Relaxed structures: Pnma Ca2Ge(011) on F-43m CuI(110)

1 cell of Ca2Ge(011) on 3 of CuI(110), with [100] along [1-1-2]; the film is strained by +1.5% and −3.8% in the plane and +0.7% along its normal. The learned potential PET-MAD placed the film on the substrate, for up to three pairs of terminations. DFT then relaxed up to 6 Å on each side of the interface, with the rest of the substrate held and the rest of the film rigid, and the same atoms of each slab alone.

The interface (48 Ca, 27 Cu, 24 Ge and 27 I atoms), relaxed in r2SCAN+rVV10:
126
Lattice="4.2321 5.9851 0 -8.4643 5.9851 0 0 0 57.6" pbc="T T F"
I -6.365 7.417 7.247
I -2.132 7.417 7.247
I 2.1 7.417 7.247
Cu -0.018 0.667 8.438
Cu -4.25 6.653 8.438
Cu -0.018 6.653 8.438
Cu -2.094 2.717 9.429
Cu -6.327 8.703 9.429
Cu -2.094 8.703 9.429
I -4.219 4.346 9.562
I 0.013 4.346 9.562
I -4.219 10.332 9.562
Cu -4.226 5.941 11.563
Cu 0.006 5.941 11.563
Cu -4.226 11.926 11.563
I -6.344 7.434 11.685
I -2.112 7.434 11.685
I 2.12 7.434 11.685
Cu -2.116 2.993 13.759
Cu 2.116 2.993 13.759
I -4.232 4.489 13.759
I 0 4.489 13.759
Cu -2.116 8.978 13.759
I -4.232 10.474 13.759
Cu 0 0 15.875
I -2.116 1.496 15.875
Cu -4.232 5.985 15.875
Cu 0 5.985 15.875
I -6.348 7.481 15.875
I -2.116 7.481 15.875
Cu -2.116 2.993 17.991
Cu 2.116 2.993 17.991
I -4.232 4.489 17.991
I 0 4.489 17.991
Cu -2.116 8.978 17.991
I -4.232 10.474 17.991
I -6.332 7.444 20.02
I -2.067 1.516 20.087
Cu -4.23 5.929 20.147
Cu -8.446 5.993 20.081
Cu 0.006 6.047 20.085
I -2.154 7.47 20.113
Cu 2.09 3.036 22.033
Cu -2.01 3.184 22.054
I -4.322 4.347 22.19
I 0.139 4.648 22.306
I -4.271 10.472 22.265
Cu -2.226 8.876 22.422
I -6.305 7.227 23.894
I -2.259 6.905 24.074
I -2.001 1.865 24.251
Cu -3.377 9.805 24.645
Cu 0.297 5.915 24.788
Ca -0.505 8.919 25.627
Ca 2.049 3.634 25.793
Ca -1.355 4.021 26.542
Cu -3.81 7.035 26.463
Ca -6.491 6.013 26.611
Ge -3.573 9.395 26.929
Ge 0.564 6.209 27.134
Ge -3.913 5.011 27.939
Ge 0.554 2.165 28.139
Ca 3.222 5.65 28.224
Ca -1.824 7.256 28.31
Ca -2.891 2.378 29.261
Ca -5.15 8.122 29.255
Ca 0.218 4.658 29.828
Ca -6.376 4.525 29.869
Ca 0.365 1.404 31.009
Ca -3.141 5.422 30.986
Ge 3.022 4.789 31.103
Ge -1.194 7.801 31.103
Ge -1.369 3.43 32.354
Ge -5.61 6.404 32.355
Ca 1.296 6.822 32.476
Ca -3.699 8.745 32.473
Ca 1.481 3.491 33.577
Ca -4.717 3.684 33.58
Ca -8.209 5.866 34.161
Ca -1.717 6.065 34.159
Ca -1.528 2.734 35.263
Ca -4.999 6.795 35.263
Ge 1.133 6.125 35.382
Ge -3.083 9.137 35.382
Ge 0.965 1.754 36.633
Ge -3.257 4.765 36.633
Ca 2.876 4.095 36.752
Ca -0.592 8.158 36.754
Ca -0.408 4.827 37.855
Ca -6.606 5.019 37.859
Ca -1.634 1.217 38.439
Ca -3.606 7.401 38.438
Ca -3.416 4.07 39.542
Ca -6.888 8.131 39.542
Ge -0.756 7.46 39.661
Ge -4.971 10.473 39.66
Ge -0.924 3.09 40.912
Ge -5.146 6.101 40.911
Ca 0.988 5.431 41.03
Ca -2.481 9.493 41.033
Ca -0.03 0.37 42.138
Ca -2.297 6.163 42.134
Ca -3.523 2.552 42.718
Ca -5.494 8.736 42.716
Ca -0.312 3.481 43.821
Ca -5.305 5.405 43.821
Ge 1.604 5.823 43.939
Ge -2.645 8.796 43.94
Ge -2.812 4.426 45.191
Ge -7.035 7.436 45.19
Ca -0.901 6.766 45.309
Ca -4.37 10.829 45.312
Ca -1.943 1.758 46.479
Ca -4.232 7.501 46.48
Ca -5.248 3.948 46.932
Ca 1.069 3.902 46.937
Ca -1.979 5.057 48.157
Ca -7.355 6.433 48.161
Ge -0.253 7.41 48.222
Ge -4.763 10.007 48.226
Ge -0.563 2.676 49.408
Ge -4.633 5.89 49.411
Ca 2.029 6.093 49.614
Ca -2.758 8.29 49.611
Ca -3.421 3.318 50.395
Ca -6.199 8.374 50.401

The strained slab of Pnma Ca2Ge(011) alone (48 Ca and 24 Ge atoms), relaxed in r2SCAN+rVV10:
72
Lattice="4.2321 5.9851 0 -8.4643 5.9851 0 0 0 38.4" pbc="T T F"
Ca 2.186 3.87 6.98
Ca -0.61 8.893 6.981
Ca -1.281 3.927 7.721
Ca -6.051 6.157 7.721
Ge 0.631 6.334 7.961
Ge -3.452 9.539 7.961
Ge 0.735 2.233 9.106
Ge -3.781 4.822 9.106
Ca 3.346 5.784 9.2
Ca -2.027 7.163 9.201
Ca -2.978 2.295 10.411
Ca -5.079 8.305 10.41
Ca -6.308 4.486 10.872
Ca 0.211 4.729 10.87
Ca 0.387 1.414 12.043
Ca -3.126 5.425 12.045
Ge 3.014 4.796 12.155
Ge -1.202 7.809 12.154
Ge -1.377 3.437 13.405
Ge -5.618 6.412 13.406
Ca 1.288 6.83 13.527
Ca -3.707 8.752 13.524
Ca 1.473 3.499 14.628
Ca -4.725 3.692 14.632
Ca -8.217 5.874 15.212
Ca -1.725 6.072 15.21
Ca -1.536 2.742 16.314
Ca -5.007 6.803 16.314
Ge 1.125 6.132 16.433
Ge -3.091 9.145 16.433
Ge 0.957 1.762 17.685
Ge -3.265 4.773 17.684
Ca 2.869 4.103 17.803
Ca -0.6 8.165 17.806
Ca -0.416 4.835 18.907
Ca -6.614 5.027 18.91
Ca -1.642 1.224 19.491
Ca -3.614 7.408 19.489
Ca -3.424 4.077 20.593
Ca -6.896 8.139 20.593
Ge -0.764 7.468 20.712
Ge -4.979 10.48 20.712
Ge -0.932 3.098 21.963
Ge -5.154 6.108 21.962
Ca 0.98 5.438 22.082
Ca -2.489 9.501 22.084
Ca -0.038 0.378 23.189
Ca -2.305 6.17 23.185
Ca -3.531 2.56 23.769
Ca -5.502 8.744 23.768
Ca -0.32 3.489 24.872
Ca -5.313 5.413 24.872
Ge 1.596 5.831 24.991
Ge -2.653 8.803 24.991
Ge -2.82 4.433 26.242
Ge -7.043 7.444 26.241
Ca -0.909 6.774 26.36
Ca -4.378 10.836 26.363
Ca -1.951 1.766 27.53
Ca -4.24 7.508 27.531
Ca 1.061 3.909 27.988
Ca -5.256 3.956 27.983
Ca -1.987 5.065 29.209
Ca -7.363 6.441 29.212
Ge -0.261 7.417 29.273
Ge -4.771 10.015 29.277
Ge -0.571 2.684 30.459
Ge -4.641 5.898 30.463
Ca 2.021 6.1 30.665
Ca -2.766 8.298 30.662
Ca -3.429 3.325 31.447
Ca -6.207 8.382 31.452
